Relaxed structures from a DFT study of these cases:
- isopropoxodimethylaluminium adsorbed on a full inhibitor layer of (dimethylamino)trimethylsilane (bound by SiMe3(NMe2) + H* → SiC3H9* + C2H7N; 2.7 per nm²) on amorphous Al2O3 with 7.2 OH per nm²
- the reaction O-H* + AlMe2(OiPr) → O-AlMe2* + iPrOH (AlMe2(OiPr) = isopropoxodimethylaluminium) at a full inhibitor layer of (dimethylamino)trimethylsilane (bound by SiMe3(NMe2) + H* → SiC3H9* + C2H7N; 2.7 per nm²) on amorphous Al2O3 with 7.2 OH per nm²
- the reaction O-H* + AlMe2(OiPr) → O-AlMe(OiPr)* + CH4 (AlMe2(OiPr) = isopropoxodimethylaluminium) at a full inhibitor layer of (dimethylamino)trimethylsilane (bound by SiMe3(NMe2) + H* → SiC3H9* + C2H7N; 2.7 per nm²) on amorphous Al2O3 with 7.2 OH per nm²
- the reaction O-[C3H9Si]* + AlMe2(OiPr) → O-AlMe(OiPr)* + [C3H9Si]Me (AlMe2(OiPr) = isopropoxodimethylaluminium) at a full inhibitor layer of (dimethylamino)trimethylsilane (bound by SiMe3(NMe2) + H* → SiC3H9* + C2H7N; 2.7 per nm²) on amorphous Al2O3 with 7.2 OH per nm²
- isopropoxodimethylaluminium adsorbed on a full inhibitor layer of (dimethylamino)trimethylsilane (bound by SiMe3(NMe2) + H* → SiC3H9* + C2H7N; 2.7 per nm²), less one molecule per cell, on amorphous Al2O3 with 7.2 OH per nm²
- the reaction O-H* + AlMe2(OiPr) → O-AlMe2* + iPrOH (AlMe2(OiPr) = isopropoxodimethylaluminium) at a full inhibitor layer of (dimethylamino)trimethylsilane (bound by SiMe3(NMe2) + H* → SiC3H9* + C2H7N; 2.7 per nm²), less one molecule per cell, on amorphous Al2O3 with 7.2 OH per nm²
- the reaction O-H* + AlMe2(OiPr) → O-AlMe(OiPr)* + CH4 (AlMe2(OiPr) = isopropoxodimethylaluminium) at a full inhibitor layer of (dimethylamino)trimethylsilane (bound by SiMe3(NMe2) + H* → SiC3H9* + C2H7N; 2.7 per nm²), less one molecule per cell, on amorphous Al2O3 with 7.2 OH per nm²
- the reaction O-[C3H9Si]* + AlMe2(OiPr) → O-AlMe(OiPr)* + [C3H9Si]Me (AlMe2(OiPr) = isopropoxodimethylaluminium) at a full inhibitor layer of (dimethylamino)trimethylsilane (bound by SiMe3(NMe2) + H* → SiC3H9* + C2H7N; 2.7 per nm²), less one molecule per cell, on amorphous Al2O3 with 7.2 OH per nm²

They can include metastable forms and reference structures, such as a clean host or a free molecule. Learned potentials proposed many of the starting structures, and made any amorphous part.

A slab (Al37C14H51O62Si3), relaxed in r2SCAN+rVV10 with the first 52 atoms held:
167
Lattice="10.3634 0 0 -0.0736 10.699 0 0 0 30" pbc="T T F"
H 0.559 4.656 6
H 9.607 0.713 6.199
H 5.632 10.403 6.731
O 0.467 5.129 6.829
O 9.748 10.666 6.761
H 9.216 6.821 7.071
O 5.081 10.394 7.52
H 5.85 3.325 7.611
H 1.074 0.032 7.696
O 8.667 6.339 7.703
O 9.895 2.857 7.856
O 7.309 9.059 7.923
O 7.394 1.112 8.008
O 5.21 2.731 8.013
O 2.407 3.369 8.13
Al 9.449 4.684 8.081
Al 1.776 5.05 8.104
O 2.843 6.349 8.106
Al 8.641 10.293 8.097
O 1.708 0.529 8.281
Al 1.059 2.227 8.485
Al 5.694 1.061 8.626
O 7.882 4.029 8.639
O 9.609 8.793 8.656
Al 8.473 2.212 8.85
Al 5.698 9.097 8.78
Al 8.071 7.672 8.858
O 3.776 9.044 9.201
Al 3.864 3.176 9.336
O 0.419 4.942 9.326
O 9.387 0.712 9.424
Al 3.141 7.388 9.432
O 4.031 1.361 9.509
O 6.329 7.542 9.528
Al 2.936 10.63 9.5
O 5.972 10.427 9.972
Al 6.879 4.149 10.114
O 0.801 2.328 10.245
O 5.134 4.168 10.174
Al 10.305 8.272 10.16
O 1.593 7.613 10.329
O 9.011 7.104 10.36
O 7.605 2.534 10.503
O 2.728 4.054 10.619
Al 0.226 0.58 10.739
O 4.096 6.629 10.674
Al 0.954 4.024 10.781
O 1.936 10.629 10.955
O 7.274 5.504 11.122
Al 5.875 6.843 11.183
O 9.971 9.604 11.252
Al 4.009 4.947 11.604
Al 5.875 10.115 11.638
Al 8.894 5.919 11.706
O 10.059 4.526 11.957
Al 8.007 1.807 12.09
Al 2.001 7.282 12.072
O 9.728 1.305 12.232
O 6.364 8.449 12.194
O 4.383 10.549 12.492
O 6.866 0.552 12.581
O 2.485 5.661 12.564
O 5.231 5.98 12.62
O 0.28 7.426 12.644
Al 2.549 10.399 12.698
O 4.512 3.586 12.774
Al 10.104 9.136 12.898
O 2.739 8.535 13.067
O 7.626 3.096 13.2
O 2.282 1.444 13.298
O 8.606 5.904 13.506
O 0.888 10.23 13.548
Al 0.356 1.205 13.765
Al 3.512 2.545 13.754
Al 6.016 3.34 13.802
Al 9.663 4.308 13.836
Al 7.078 8.506 13.871
O 8.822 8.6 13.931
Al 5.387 0.237 14.028
Al 2.253 5.421 14.294
Al 5.137 6.166 14.322
Al 9.951 7.018 14.39
O 5.051 1.91 14.482
O 0.183 2.858 14.465
O 0.543 5.487 14.511
O 2.584 3.725 14.737
H 1.627 3.355 14.796
O 6.489 7.16 14.826
O 6.641 9.983 14.788
O 6.015 4.725 14.907
O 3.496 6.579 14.89
O 3.862 10.009 14.869
O 9.441 0.8 15.048
Al 2.817 8.361 14.953
O 0.986 7.994 15.149
Al 7.63 5.628 15.162
O 8.621 4.141 15.357
Al 9.104 2.48 15.809
H 3.767 10.249 15.803
Al 8.019 10.617 15.786
H 1.852 1.552 15.881
O 8.888 6.782 15.87
H 0.867 8.105 16.104
H 8.586 7.631 16.246
O 7.561 1.548 16.36
H 1.023 4.905 16.718
O 2.857 8.609 16.715
O 8.432 9.386 16.94
C 1.808 1.391 16.955
H 5.839 9.341 16.975
H 1.312 0.431 17.117
H 6.872 4.753 17.117
H 2.839 1.289 17.305
H 7.262 1.723 17.319
H 4.999 2.414 17.349
H 4.979 0.089 17.39
H 2.646 4.544 17.362
O 9.705 2.741 17.563
C 1.575 4.486 17.563
H 8.167 5.851 17.734
C 5.206 9.793 17.739
H 4.877 6.493 17.832
H 10.107 6.896 17.884
Si 0.995 2.76 17.95
C 7.483 5.043 17.98
H 0.863 8.266 18.007
Si 3.732 8.69 18.083
H 5.136 3.941 18.229
C 4.926 2.877 18.337
H 1.363 5.122 18.427
C -0.037 7.812 18.429
Si 8.889 9.007 18.485
C 4.249 6.971 18.589
H 5.82 9.955 18.623
H 3.902 2.778 18.697
H 6.78 5.438 18.719
H 3.353 6.359 18.709
O 7.205 2.162 18.793
Al 8.402 3.483 18.759
H 6.805 7.678 18.82
H 10.353 0.282 18.891
H 2.205 10.319 19.219
C 5.885 2.232 19.328
C 9.441 10.516 19.406
H 8.715 0.555 19.503
H 5.562 1.196 19.494
H 4.792 6.958 19.536
H 0.212 7.527 19.456
C 7.524 8.185 19.461
C 2.8 9.454 19.517
C 1.397 2.394 19.741
H 2.325 1.82 19.776
H 2.13 8.749 20.01
H 7.957 7.432 20.126
H 6.98 8.898 20.083
H 0.642 1.811 20.261
H 1.554 3.314 20.305
H 3.523 9.796 20.265
H 10.08 4.6 20.427
H 9.787 10.235 20.405
C 9.18 3.984 20.494
H 6.082 4.009 20.554
C 5.849 2.947 20.669
H 8.424 4.611 20.98
H 4.851 2.87 21.105
H 9.401 3.165 21.182
H 6.566 2.509 21.364

A slab (Al36C9H38O61Si3), relaxed in r2SCAN+rVV10 with the first 52 atoms held:
147
Lattice="10.3634 0 0 -0.0736 10.699 0 0 0 27.5" pbc="T T F"
H 0.559 4.656 6
H 9.607 0.713 6.199
H 5.632 10.403 6.731
O 0.467 5.129 6.829
O 9.748 10.666 6.761
H 9.216 6.821 7.071
O 5.081 10.394 7.52
H 5.85 3.325 7.611
H 1.074 0.032 7.696
O 8.667 6.339 7.703
O 9.895 2.857 7.856
O 7.309 9.059 7.923
O 7.394 1.112 8.008
O 5.21 2.731 8.013
O 2.407 3.369 8.13
Al 9.449 4.684 8.081
Al 1.776 5.05 8.104
O 2.843 6.349 8.106
Al 8.641 10.293 8.097
O 1.708 0.529 8.281
Al 1.059 2.227 8.485
Al 5.694 1.061 8.626
O 7.882 4.029 8.639
O 9.609 8.793 8.656
Al 8.473 2.212 8.85
Al 5.698 9.097 8.78
Al 8.071 7.672 8.858
O 3.776 9.044 9.201
Al 3.864 3.176 9.336
O 0.419 4.942 9.326
O 9.387 0.712 9.424
Al 3.141 7.388 9.432
O 4.031 1.361 9.509
O 6.329 7.542 9.528
Al 2.936 10.63 9.5
O 5.972 10.427 9.972
Al 6.879 4.149 10.114
O 0.801 2.328 10.245
O 5.134 4.168 10.174
Al 10.305 8.272 10.16
O 1.593 7.613 10.329
O 9.011 7.104 10.36
O 7.605 2.534 10.503
O 2.728 4.054 10.619
Al 0.226 0.58 10.739
O 4.096 6.629 10.674
Al 0.954 4.024 10.781
O 1.936 10.629 10.955
O 7.274 5.504 11.122
Al 5.875 6.843 11.183
O 9.971 9.604 11.252
Al 4.009 4.947 11.604
Al 5.877 10.12 11.64
Al 8.89 5.925 11.701
O 10.066 4.554 11.953
Al 8.004 1.815 12.093
Al 1.999 7.281 12.084
O 9.725 1.308 12.205
O 6.373 8.455 12.192
O 4.382 10.543 12.5
O 6.868 0.551 12.589
O 2.476 5.651 12.565
O 5.241 5.969 12.614
O 0.292 7.451 12.681
Al 2.547 10.396 12.695
O 4.491 3.601 12.808
Al 10.097 9.15 12.902
O 2.755 8.531 13.078
O 7.599 3.116 13.174
O 2.295 1.442 13.3
O 8.631 5.942 13.505
O 0.891 10.238 13.534
Al 0.371 1.225 13.722
Al 3.502 2.551 13.793
Al 6.011 3.343 13.811
Al 9.708 4.354 13.826
Al 7.08 8.524 13.869
Al 5.365 0.24 14.033
O 8.828 8.627 13.969
Al 2.262 5.4 14.303
Al 5.151 6.151 14.316
O 0.214 2.89 14.362
Al 9.969 7.058 14.448
O 5.052 1.913 14.5
O 0.559 5.526 14.537
H 1.621 3.342 14.844
O 2.58 3.714 14.801
O 6.509 7.154 14.786
O 6.613 9.99 14.801
O 6.042 4.727 14.928
O 3.514 6.547 14.861
O 3.859 10.015 14.903
O 9.419 0.843 14.953
Al 2.865 8.329 14.952
Al 7.656 5.638 15.092
O 1.018 8.032 15.205
O 8.648 4.171 15.341
Al 8.025 10.669 15.703
Al 9.235 2.525 15.765
O 8.869 6.766 15.939
H 3.819 10.194 15.854
H 0.931 8.127 16.164
O 7.601 1.627 16.283
H 8.561 7.601 16.341
O 3.049 8.444 16.706
O 8.421 9.511 16.917
H 7.003 1.885 16.986
H 0.744 5.592 17.095
O 10.146 2.582 17.223
H 5.977 7.264 17.219
H 2.161 4.569 17.4
H 0.638 0.493 17.599
H 1.215 9.541 17.596
H 5.614 10.137 17.57
H 4.757 6.051 17.665
C 1.249 4.98 17.846
C 5.214 7.002 17.956
Si 3.927 8.359 18.067
C 0.572 10.239 18.132
H 4.169 0.138 18.196
H 8.381 4.903 18.334
C 4.803 10.006 18.294
Si 0.127 3.604 18.438
Si 9.191 9.64 18.375
H 9.704 7.212 18.567
H 1.552 5.625 18.674
H 5.713 6.849 18.917
H 8.423 1.169 19.015
C 8.901 4.334 19.111
H 1.039 10.414 19.105
C 9.17 7.953 19.167
H 8.148 7.588 19.298
H 1.863 7.67 19.28
H 5.242 10.08 19.291
H 1.929 2.222 19.438
C 8.389 0.176 19.469
H 8.228 3.55 19.468
C 2.838 8.067 19.567
H 7.274 10.612 19.654
C 1.014 2.691 19.807
H 9.083 5.016 19.945
H 2.661 8.992 20.119
H 0.392 1.908 20.243
H 9.642 7.981 20.152
H 3.299 7.355 20.255
H 8.892 0.246 20.437
H 1.294 3.381 20.608

A slab (Al37C14H51O62Si3), relaxed in r2SCAN+rVV10 with the first 52 atoms held:
167
Lattice="10.3634 0 0 -0.0736 10.699 0 0 0 30" pbc="T T F"
H 0.559 4.656 6
H 9.607 0.713 6.199
H 5.632 10.403 6.731
O 0.467 5.129 6.829
O 9.748 10.666 6.761
H 9.216 6.821 7.071
O 5.081 10.394 7.52
H 5.85 3.325 7.611
H 1.074 0.032 7.696
O 8.667 6.339 7.703
O 9.895 2.857 7.856
O 7.309 9.059 7.923
O 7.394 1.112 8.008
O 5.21 2.731 8.013
O 2.407 3.369 8.13
Al 9.449 4.684 8.081
Al 1.776 5.05 8.104
O 2.843 6.349 8.106
Al 8.641 10.293 8.097
O 1.708 0.529 8.281
Al 1.059 2.227 8.485
Al 5.694 1.061 8.626
O 7.882 4.029 8.639
O 9.609 8.793 8.656
Al 8.473 2.212 8.85
Al 5.698 9.097 8.78
Al 8.071 7.672 8.858
O 3.776 9.044 9.201
Al 3.864 3.176 9.336
O 0.419 4.942 9.326
O 9.387 0.712 9.424
Al 3.141 7.388 9.432
O 4.031 1.361 9.509
O 6.329 7.542 9.528
Al 2.936 10.63 9.5
O 5.972 10.427 9.972
Al 6.879 4.149 10.114
O 0.801 2.328 10.245
O 5.134 4.168 10.174
Al 10.305 8.272 10.16
O 1.593 7.613 10.329
O 9.011 7.104 10.36
O 7.605 2.534 10.503
O 2.728 4.054 10.619
Al 0.226 0.58 10.739
O 4.096 6.629 10.674
Al 0.954 4.024 10.781
O 1.936 10.629 10.955
O 7.274 5.504 11.122
Al 5.875 6.843 11.183
O 9.971 9.604 11.252
Al 4.009 4.947 11.604
Al 5.876 10.107 11.642
Al 8.888 5.924 11.704
O 10.063 4.543 11.951
Al 8.006 1.8 12.086
Al 1.998 7.286 12.085
O 9.729 1.304 12.219
O 6.372 8.451 12.22
O 4.376 10.518 12.512
O 6.875 0.535 12.582
O 2.479 5.658 12.557
O 5.242 5.967 12.609
O 0.29 7.45 12.67
Al 2.531 10.385 12.703
O 4.486 3.588 12.774
Al 10.08 9.146 12.901
O 2.744 8.529 13.097
O 7.608 3.111 13.154
O 2.294 1.415 13.311
O 8.624 5.932 13.503
O 0.864 10.228 13.566
Al 0.343 1.216 13.757
Al 3.499 2.54 13.769
Al 6.008 3.333 13.755
Al 9.709 4.329 13.816
Al 7.086 8.54 13.909
Al 5.352 0.222 14.037
O 8.832 8.599 13.971
Al 2.263 5.392 14.289
Al 5.162 6.146 14.306
O 5.06 1.903 14.449
O 0.249 2.884 14.405
Al 9.968 7.04 14.422
O 0.557 5.509 14.513
H 1.585 3.326 14.772
O 2.571 3.706 14.752
O 6.501 7.157 14.826
O 6.619 10.025 14.833
O 6.045 4.707 14.88
O 3.526 6.527 14.862
O 3.876 9.968 14.945
O 9.366 0.894 14.99
Al 2.88 8.3 14.98
Al 7.654 5.618 15.111
O 1.045 7.968 15.216
O 8.662 4.159 15.309
Al 7.998 0.134 15.797
Al 9.201 2.546 15.84
O 8.89 6.749 15.92
H 3.862 10.148 15.896
H 0.988 7.957 16.183
H 8.559 7.56 16.335
O 7.538 1.76 16.43
H 0.878 10.057 16.358
H 4.16 3.203 16.612
O 3.061 8.365 16.755
H 0.648 5.326 16.988
O 8.402 9.694 17.008
H 6.094 8.679 17.086
H 4.209 1.558 17.227
H 2.245 4.595 17.231
H 6.621 5.321 17.22
H 0.694 0.739 17.408
C 4.582 2.575 17.398
O 10.015 2.632 17.371
C 0.763 10.358 17.4
Al 6.524 2.759 17.498
H 4.451 5.746 17.597
H 8.246 4.738 17.654
C 1.323 4.897 17.734
C 7.181 4.597 17.828
H 5.414 10.135 17.808
C 5.54 9.055 17.947
H 1.676 10.113 17.935
H 10.262 7.16 18.009
Si 3.916 8.147 18.114
Si 9.592 9.604 18.126
H 4.127 2.923 18.329
Si 0.466 3.438 18.519
H 1.571 5.673 18.458
C 4.322 6.357 18.492
H 2.327 1.766 18.7
C 9.735 7.825 18.69
H 8.731 7.405 18.819
H 6.184 8.912 18.82
H 6.986 4.92 18.853
H 7.544 1.075 19.029
O 6.939 1.824 19.135
H 3.55 5.882 19.1
H 5.256 6.318 19.057
C 1.688 2.31 19.392
H 9.278 0.924 19.577
C 3.021 8.783 19.637
H 9.175 4.956 19.671
H 10.237 7.769 19.659
H 2.038 8.318 19.738
H 2.885 9.866 19.66
C 9.163 10.538 19.704
H 4.44 1.132 19.921
C 9.743 4.061 19.922
H 1.17 1.581 20.021
H 2.329 2.911 20.046
H 8.197 10.229 20.12
H 9.038 3.292 20.249
H 5.212 3.615 20.17
H 5.5 10.535 20.331
C 6.388 1.833 20.5
H 3.604 8.506 20.522
H 9.912 10.297 20.465
C 5.25 0.843 20.592
C 5.981 3.245 20.85
H 6.833 3.922 20.823
H 0.021 4.3 20.776
H 7.221 1.523 21.139
H 4.86 0.824 21.612
H 5.569 3.247 21.86

A slab (Al37C11H43O61Si3), relaxed in r2SCAN+rVV10 with the first 52 atoms held:
155
Lattice="10.3634 0 0 -0.0736 10.699 0 0 0 30" pbc="T T F"
H 0.559 4.656 6
H 9.607 0.713 6.199
H 5.632 10.403 6.731
O 0.467 5.129 6.829
O 9.748 10.666 6.761
H 9.216 6.821 7.071
O 5.081 10.394 7.52
H 5.85 3.325 7.611
H 1.074 0.032 7.696
O 8.667 6.339 7.703
O 9.895 2.857 7.856
O 7.309 9.059 7.923
O 7.394 1.112 8.008
O 5.21 2.731 8.013
O 2.407 3.369 8.13
Al 9.449 4.684 8.081
Al 1.776 5.05 8.104
O 2.843 6.349 8.106
Al 8.641 10.293 8.097
O 1.708 0.529 8.281
Al 1.059 2.227 8.485
Al 5.694 1.061 8.626
O 7.882 4.029 8.639
O 9.609 8.793 8.656
Al 8.473 2.212 8.85
Al 5.698 9.097 8.78
Al 8.071 7.672 8.858
O 3.776 9.044 9.201
Al 3.864 3.176 9.336
O 0.419 4.942 9.326
O 9.387 0.712 9.424
Al 3.141 7.388 9.432
O 4.031 1.361 9.509
O 6.329 7.542 9.528
Al 2.936 10.63 9.5
O 5.972 10.427 9.972
Al 6.879 4.149 10.114
O 0.801 2.328 10.245
O 5.134 4.168 10.174
Al 10.305 8.272 10.16
O 1.593 7.613 10.329
O 9.011 7.104 10.36
O 7.605 2.534 10.503
O 2.728 4.054 10.619
Al 0.226 0.58 10.739
O 4.096 6.629 10.674
Al 0.954 4.024 10.781
O 1.936 10.629 10.955
O 7.274 5.504 11.122
Al 5.875 6.843 11.183
O 9.971 9.604 11.252
Al 4.009 4.947 11.604
Al 5.882 10.114 11.64
Al 8.894 5.928 11.709
O 10.069 4.548 11.958
Al 8.012 1.812 12.083
Al 1.989 7.278 12.084
O 9.73 1.309 12.216
O 6.367 8.448 12.203
O 4.375 10.529 12.493
O 6.869 0.56 12.566
O 2.479 5.654 12.567
O 5.24 5.96 12.624
O 0.276 7.431 12.668
Al 2.537 10.383 12.692
O 4.491 3.586 12.766
Al 10.085 9.134 12.902
O 2.74 8.524 13.085
O 7.618 3.128 13.153
O 2.296 1.422 13.303
O 8.623 5.921 13.517
O 0.879 10.226 13.532
Al 0.363 1.206 13.742
Al 6.012 3.345 13.741
Al 3.503 2.543 13.76
Al 9.703 4.332 13.829
Al 7.069 8.522 13.89
Al 5.335 0.232 14.025
O 8.817 8.597 13.961
Al 2.255 5.403 14.301
Al 5.144 6.142 14.329
O 0.232 2.875 14.392
O 5.065 1.919 14.455
O 0.553 5.518 14.543
Al 9.952 7.044 14.451
O 2.579 3.709 14.747
H 1.607 3.33 14.785
O 6.505 7.135 14.805
O 6.594 10.013 14.776
O 6.033 4.687 14.927
O 3.503 6.555 14.877
O 3.851 10.004 14.909
O 9.431 0.826 14.998
Al 2.838 8.335 14.971
Al 7.66 5.615 15.11
O 0.99 8.04 15.191
O 8.657 4.146 15.34
Al 8.015 0.067 15.726
Al 9.261 2.511 15.818
H 3.816 10.156 15.867
O 8.862 6.757 15.953
H 0.85 8.278 16.118
O 7.566 1.713 16.316
H 8.514 7.587 16.327
O 2.982 8.524 16.733
O 8.19 9.546 16.921
H 2.364 4.28 17.017
H 4.369 1.207 17.113
H 3.984 2.924 17.051
Al 6.479 2.705 17.238
H 5.703 7.046 17.206
O 10.123 2.564 17.312
H 1.047 5.413 17.357
H 4.41 5.844 17.428
C 4.642 2.183 17.516
H 6.788 5.184 17.647
H 0.515 10.555 17.604
C 1.688 4.638 17.792
H 8.312 4.345 17.947
C 4.893 6.719 17.867
H 0.709 8.82 17.926
H 5.496 9.867 18.019
C 7.234 4.281 18.07
Si 3.711 8.136 18.135
C 0.265 9.746 18.296
Si 0.638 3.256 18.491
Si 8.785 9.595 18.453
H 4.397 2.18 18.58
H 2.293 5.095 18.576
H 2.226 1.315 18.656
C 4.731 9.578 18.748
H 5.346 6.411 18.812
H 8.703 7.14 18.756
H 8.575 1.298 18.908
H 4.114 10.451 18.971
H 7.013 4.335 19.141
H 1.643 7.154 19.21
H 0.759 9.958 19.243
C 1.703 1.977 19.346
C 8.333 8.005 19.315
H 7.099 0.408 19.377
C 8.192 0.385 19.373
H 7.253 7.89 19.42
C 2.544 7.676 19.533
H 9.544 4.967 19.647
H 5.251 9.302 19.67
C 10.002 4.008 19.891
H 1.082 1.362 20.002
H 2.448 2.473 19.975
H 2.236 8.556 20.1
H 9.215 3.34 20.246
H 3.074 7.014 20.225
H 8.775 7.961 20.314
H 8.523 0.384 20.415
H 0.324 4.177 20.728

A slab (Al36C9H38O61Si3), relaxed in r2SCAN+rVV10 with the first 52 atoms held:
147
Lattice="10.3634 0 0 -0.0736 10.699 0 0 0 27.5" pbc="T T F"
H 0.559 4.656 6
H 9.607 0.713 6.199
H 5.632 10.403 6.731
O 0.467 5.129 6.829
O 9.748 10.666 6.761
H 9.216 6.821 7.071
O 5.081 10.394 7.52
H 5.85 3.325 7.611
H 1.074 0.032 7.696
O 8.667 6.339 7.703
O 9.895 2.857 7.856
O 7.309 9.059 7.923
O 7.394 1.112 8.008
O 5.21 2.731 8.013
O 2.407 3.369 8.13
Al 9.449 4.684 8.081
Al 1.776 5.05 8.104
O 2.843 6.349 8.106
Al 8.641 10.293 8.097
O 1.708 0.529 8.281
Al 1.059 2.227 8.485
Al 5.694 1.061 8.626
O 7.882 4.029 8.639
O 9.609 8.793 8.656
Al 8.473 2.212 8.85
Al 5.698 9.097 8.78
Al 8.071 7.672 8.858
O 3.776 9.044 9.201
Al 3.864 3.176 9.336
O 0.419 4.942 9.326
O 9.387 0.712 9.424
Al 3.141 7.388 9.432
O 4.031 1.361 9.509
O 6.329 7.542 9.528
Al 2.936 10.63 9.5
O 5.972 10.427 9.972
Al 6.879 4.149 10.114
O 0.801 2.328 10.245
O 5.134 4.168 10.174
Al 10.305 8.272 10.16
O 1.593 7.613 10.329
O 9.011 7.104 10.36
O 7.605 2.534 10.503
O 2.728 4.054 10.619
Al 0.226 0.58 10.739
O 4.096 6.629 10.674
Al 0.954 4.024 10.781
O 1.936 10.629 10.955
O 7.274 5.504 11.122
Al 5.875 6.843 11.183
O 9.971 9.604 11.252
Al 4.009 4.947 11.604
Al 5.874 10.113 11.633
Al 8.894 5.924 11.701
O 10.063 4.544 11.952
Al 8.004 1.817 12.091
Al 1.999 7.278 12.083
O 9.723 1.304 12.215
O 6.374 8.456 12.198
O 4.378 10.559 12.474
O 6.857 0.56 12.577
O 2.484 5.653 12.574
O 5.239 5.976 12.62
O 0.285 7.434 12.665
Al 2.55 10.398 12.686
O 4.49 3.602 12.806
Al 10.102 9.137 12.901
O 2.747 8.537 13.07
O 7.603 3.118 13.175
O 2.3 1.434 13.317
O 8.624 5.927 13.505
O 0.891 10.232 13.533
Al 0.368 1.213 13.737
Al 3.506 2.55 13.797
Al 6.011 3.352 13.808
Al 9.695 4.332 13.827
Al 7.082 8.525 13.88
Al 5.401 0.253 13.995
O 8.832 8.608 13.964
Al 2.262 5.408 14.313
Al 5.147 6.167 14.324
O 0.209 2.875 14.377
Al 9.964 7.035 14.434
O 5.063 1.915 14.493
O 0.554 5.506 14.53
O 2.586 3.718 14.806
O 6.509 7.159 14.806
O 6.644 10.012 14.784
H 1.63 3.346 14.857
O 6.034 4.734 14.929
O 3.508 6.57 14.879
O 3.957 9.961 14.866
O 9.435 0.823 14.99
Al 2.861 8.349 14.951
Al 7.653 5.631 15.093
O 1.007 8.01 15.179
O 8.636 4.155 15.347
Al 8.035 10.654 15.735
Al 9.248 2.517 15.797
H 4.027 10.108 15.82
O 8.874 6.753 15.934
H 0.91 8.126 16.133
O 7.623 1.605 16.329
H 8.563 7.609 16.286
O 2.998 8.542 16.708
H 1.343 0.508 16.9
O 8.343 9.422 16.908
H 7.023 1.869 17.028
H 0.721 5.622 17.105
H 4.043 0.967 17.208
O 10.153 2.618 17.256
H 2.142 4.645 17.516
H 0.337 9.832 17.453
C 1.176 10.48 17.712
H 5.715 8.202 17.809
H 5.13 10.445 17.78
C 1.2 5.046 17.901
C 4.214 0.179 17.951
Si 2.777 9.562 17.952
H 8.342 4.967 18.215
H 6.857 6.908 18.166
Si 0.064 3.666 18.462
C 6.523 7.902 18.48
Si 7.98 9.075 18.478
H 0.949 0.354 18.592
H 1.446 5.73 18.718
H 9.817 7.408 18.652
H 4.247 0.678 18.925
C 8.798 4.4 19.032
H 6.819 0.476 19.118
H 8.574 0.65 19.249
H 8.099 3.616 19.336
C 9.406 8.192 19.295
C 7.663 10.663 19.413
H 6.109 7.789 19.485
H 1.838 2.363 19.618
H 2.032 7.899 19.622
C 2.836 8.635 19.567
H 10.213 8.873 19.564
H 3.78 8.098 19.673
C 0.872 2.788 19.905
H 8.92 5.081 19.877
H 9.06 7.707 20.212
H 0.25 1.977 20.291
H 2.73 9.31 20.42
H 7.595 10.472 20.487
H 1.051 3.487 20.727
